Relaxed structures: Fm-3m NaBr(110) on Immm CsS(011)

6 cells of NaBr(110) on 5 of CsS(011), with [001] along [01-1]; the film is strained by +2.7% and −2.2% in the plane and −0.7% along its normal. The learned potential PET-MAD placed the film on the substrate, for up to three pairs of terminations. DFT then relaxed up to 6 Å on each side of the interface, with the rest of the substrate held and the rest of the film rigid, and the same atoms of each slab alone.

The interface (54 Br, 40 Cs, 54 Na and 40 S atoms), relaxed in r2SCAN+rVV10:
188
Lattice="0 11.5195 0 -12.8294 -5.7597 0 0 0 51.84" pbc="T T F"
Cs -7.702 -3.21 6.578
Cs -10.268 2.55 6.578
Cs -5.136 2.55 6.578
Cs -0.004 2.55 6.578
Cs -2.57 8.31 6.578
S -7.705 0.301 7.081
S -2.573 0.301 7.081
S -10.271 6.061 7.081
S -5.139 6.061 7.081
S -0.007 6.061 7.081
S -10.27 -4.126 8.727
S -7.705 1.634 8.727
S -2.573 1.634 8.727
S -5.139 7.394 8.727
S -0.007 7.394 8.727
Cs -10.271 -0.65 9.229
Cs -5.139 -0.65 9.229
Cs -7.705 5.11 9.229
Cs -2.573 5.11 9.229
Cs -0.007 10.87 9.229
Cs -10.264 -4.29 12.225
Cs -7.698 1.47 12.225
Cs -2.566 1.47 12.225
Cs -5.132 7.229 12.225
Cs 0 7.229 12.225
S -10.264 -0.814 12.744
S -5.132 -0.815 12.744
S -7.698 4.945 12.744
S -2.566 4.945 12.744
S 0 10.705 12.744
S -10.264 0.526 14.368
S -5.132 0.525 14.368
S 0 0.525 14.368
S -7.698 6.285 14.368
S -2.566 6.285 14.368
Cs -7.698 -1.759 14.888
Cs -10.264 4.001 14.888
Cs -5.132 4.001 14.888
Cs 0 4.001 14.888
Cs -2.566 9.761 14.888
Cs -10.264 0.375 17.879
Cs -5.132 0.375 17.879
Cs 0 0.375 17.879
Cs -7.698 6.135 17.879
Cs -2.566 6.135 17.879
S -7.698 -1.909 18.399
S -10.264 3.851 18.399
S -5.132 3.851 18.399
S 0 3.851 18.399
S -2.566 9.611 18.399
S -7.698 -0.569 20.023
S -2.566 -0.569 20.023
S -10.264 5.191 20.023
S -5.132 5.191 20.023
S 0 5.191 20.023
Cs -10.264 -2.853 20.543
Cs -7.698 2.907 20.543
Cs -2.566 2.907 20.543
Cs -5.132 8.667 20.543
Cs 0 8.667 20.543
Cs -5.096 4.984 23.539
Cs -0.048 4.987 23.538
Cs -7.775 -0.817 23.59
Cs -2.576 -0.825 23.639
Cs -10.199 4.943 23.591
S -10.434 -3.061 23.955
S -12.727 2.741 23.993
S -7.539 2.698 23.956
S -2.568 2.701 23.959
S -5.257 8.494 23.994
S -10.403 -1.85 25.686
S -7.571 3.906 25.689
S -2.569 3.934 25.674
Cs -2.577 7.33 25.681
S -5.224 -1.93 25.806
Cs -10.055 1.55 25.84
S -12.756 3.828 25.811
Cs -7.928 7.308 25.854
Cs -5.009 1.54 26.006
Cs -0.128 1.54 26.009
Na -10.916 -2.177 28.584
Na -6.557 -2.196 28.608
Br -2.56 0.646 28.577
Na -11.376 3.566 28.616
Na -7.03 3.579 28.584
Na -2.56 3.613 28.59
Br -10.935 6.399 28.647
Br -7.004 0.637 28.656
Br -11.228 0.661 28.849
Br -6.706 6.417 28.844
Na -2.549 9.343 28.846
Br -2.552 6.466 28.907
Br -4.725 3.505 30.592
Br -0.387 3.505 30.589
Br -8.896 -2.232 30.655
Na -9.016 0.649 30.734
Na -4.741 0.67 30.66
Na -0.371 0.671 30.658
Br -9.044 3.53 30.659
Na -8.921 6.41 30.73
Na -4.678 6.4 30.821
Na -0.43 6.401 30.822
Br -4.673 9.329 30.768
Br -0.433 9.33 30.772
Na -11.094 -2.236 32.755
Na -6.848 -2.225 32.808
Br -11.111 0.642 32.843
Br -6.839 0.657 32.794
Br -2.555 0.662 32.762
Na -11.091 3.535 32.811
Na -6.845 3.524 32.756
Na -2.555 3.515 32.751
Br -11.1 6.417 32.791
Br -6.828 6.402 32.842
Br -2.554 6.399 32.857
Na -2.555 9.305 32.852
Br -8.969 -2.232 34.87
Na -8.969 0.648 34.87
Na -4.693 0.648 34.87
Na -0.417 0.648 34.87
Br -8.969 3.528 34.87
Br -4.693 3.528 34.87
Br -0.417 3.528 34.87
Na -8.969 6.408 34.87
Na -4.693 6.408 34.87
Na -0.417 6.408 34.87
Br -4.693 9.288 34.87
Br -0.417 9.288 34.87
Na -11.108 -2.232 36.939
Na -6.831 -2.232 36.939
Br -11.108 0.648 36.939
Br -6.831 0.648 36.939
Br -2.555 0.648 36.939
Na -11.108 3.528 36.939
Na -6.831 3.528 36.939
Na -2.555 3.528 36.939
Br -11.108 6.408 36.939
Br -6.831 6.408 36.939
Br -2.555 6.408 36.939
Na -2.555 9.288 36.939
Br -8.969 -2.232 39.008
Na -8.969 0.648 39.008
Na -4.693 0.648 39.008
Na -0.417 0.648 39.008
Br -8.969 3.528 39.008
Br -4.693 3.528 39.008
Br -0.417 3.528 39.008
Na -8.969 6.408 39.008
Na -4.693 6.408 39.008
Na -0.417 6.408 39.008
Br -4.693 9.288 39.008
Br -0.417 9.288 39.008
Na -11.109 -2.233 41.038
Na -6.833 -2.233 41.038
Na -11.109 3.527 41.038
Na -6.833 3.526 41.038
Na -2.556 3.526 41.038
Na -2.556 9.286 41.038
Br -11.106 0.646 41.095
Br -6.829 0.646 41.095
Br -2.553 0.646 41.095
Br -11.106 6.406 41.095
Br -6.829 6.406 41.095
Br -2.553 6.406 41.095
Br -8.97 -2.234 43.108
Br -8.97 3.525 43.108
Br -4.694 3.525 43.108
Br -0.417 3.526 43.108
Br -4.694 9.285 43.108
Br -0.417 9.285 43.108
Na -8.963 0.646 43.26
Na -4.687 0.646 43.26
Na -0.41 0.646 43.26
Na -8.963 6.405 43.26
Na -4.687 6.405 43.26
Na -0.41 6.405 43.26
Na -11.111 -2.234 45.012
Na -6.835 -2.234 45.012
Na -11.111 3.525 45.012
Na -6.835 3.525 45.012
Na -2.558 3.525 45.012
Na -2.558 9.285 45.012
Br -11.101 0.645 45.259
Br -6.824 0.645 45.259
Br -2.548 0.645 45.259
Br -11.101 6.405 45.259
Br -6.824 6.405 45.259
Br -2.548 6.405 45.259

The strained slab of Fm-3m NaBr(110) alone (54 Br and 54 Na atoms), relaxed in r2SCAN+rVV10:
108
Lattice="0 11.5195 0 -12.8294 -5.7597 0 0 0 30.24" pbc="T T F"
Br -11.098 0.638 6.802
Br -6.822 0.636 6.801
Br -2.548 0.637 6.803
Br -11.105 6.398 6.799
Br -6.821 6.395 6.799
Br -2.547 6.397 6.805
Na -11.113 -2.242 7.046
Na -6.833 -2.244 7.047
Na -11.113 3.519 7.048
Na -6.833 3.516 7.048
Na -2.559 3.517 7.047
Na -2.558 9.276 7.047
Na -8.961 0.639 8.801
Na -4.686 0.636 8.801
Na -0.412 0.638 8.803
Na -8.965 6.397 8.793
Na -4.686 6.396 8.805
Na -0.408 6.396 8.801
Br -8.969 -2.244 8.952
Br -8.971 3.518 8.951
Br -4.693 3.517 8.955
Br -0.419 3.519 8.954
Br -4.693 9.277 8.952
Br -0.417 9.278 8.953
Na -11.109 -2.243 11.021
Na -6.832 -2.243 11.02
Br -11.106 0.637 10.966
Br -6.83 0.638 10.968
Br -2.551 0.638 10.969
Na -11.109 3.519 11.02
Na -6.832 3.519 11.022
Na -2.555 3.518 11.021
Br -11.106 6.397 10.968
Br -6.831 6.397 10.967
Br -2.554 6.398 10.971
Na -2.555 9.277 11.022
Br -8.969 -2.24 13.052
Na -8.969 0.64 13.052
Na -4.693 0.639 13.052
Na -0.417 0.64 13.052
Br -8.969 3.519 13.052
Br -4.693 3.519 13.052
Br -0.417 3.519 13.052
Na -8.969 6.399 13.052
Na -4.693 6.399 13.052
Na -0.417 6.399 13.052
Br -4.693 9.279 13.052
Br -0.417 9.279 13.052
Na -11.108 -2.24 15.121
Na -6.831 -2.24 15.121
Br -11.108 0.639 15.121
Br -6.831 0.639 15.121
Br -2.555 0.639 15.121
Na -11.108 3.519 15.121
Na -6.831 3.519 15.121
Na -2.555 3.519 15.121
Br -11.108 6.399 15.121
Br -6.831 6.399 15.121
Br -2.555 6.399 15.121
Na -2.555 9.279 15.121
Br -8.969 -2.24 17.19
Na -8.969 0.64 17.19
Na -4.693 0.639 17.19
Na -0.417 0.64 17.19
Br -8.969 3.519 17.19
Br -4.693 3.519 17.19
Br -0.417 3.519 17.19
Na -8.969 6.399 17.19
Na -4.693 6.399 17.19
Na -0.417 6.399 17.19
Br -4.693 9.279 17.19
Br -0.417 9.279 17.19
Na -11.109 -2.242 19.22
Na -6.833 -2.242 19.22
Na -11.109 3.518 19.22
Na -6.833 3.518 19.22
Na -2.556 3.518 19.22
Na -2.556 9.277 19.22
Br -11.106 0.637 19.277
Br -6.829 0.637 19.277
Br -2.553 0.637 19.277
Br -11.106 6.397 19.277
Br -6.829 6.397 19.277
Br -2.553 6.397 19.277
Br -8.97 -2.243 21.29
Br -8.97 3.517 21.29
Br -4.694 3.517 21.29
Br -0.417 3.517 21.29
Br -4.694 9.276 21.29
Br -0.417 9.276 21.29
Na -8.963 0.637 21.442
Na -4.687 0.637 21.442
Na -0.41 0.637 21.442
Na -8.963 6.397 21.442
Na -4.687 6.396 21.442
Na -0.41 6.396 21.442
Na -11.111 -2.243 23.194
Na -6.835 -2.243 23.194
Na -11.111 3.517 23.194
Na -6.835 3.517 23.194
Na -2.558 3.517 23.194
Na -2.558 9.276 23.194
Br -11.101 0.636 23.441
Br -6.824 0.636 23.441
Br -2.548 0.636 23.441
Br -11.101 6.396 23.441
Br -6.824 6.396 23.441
Br -2.548 6.396 23.441
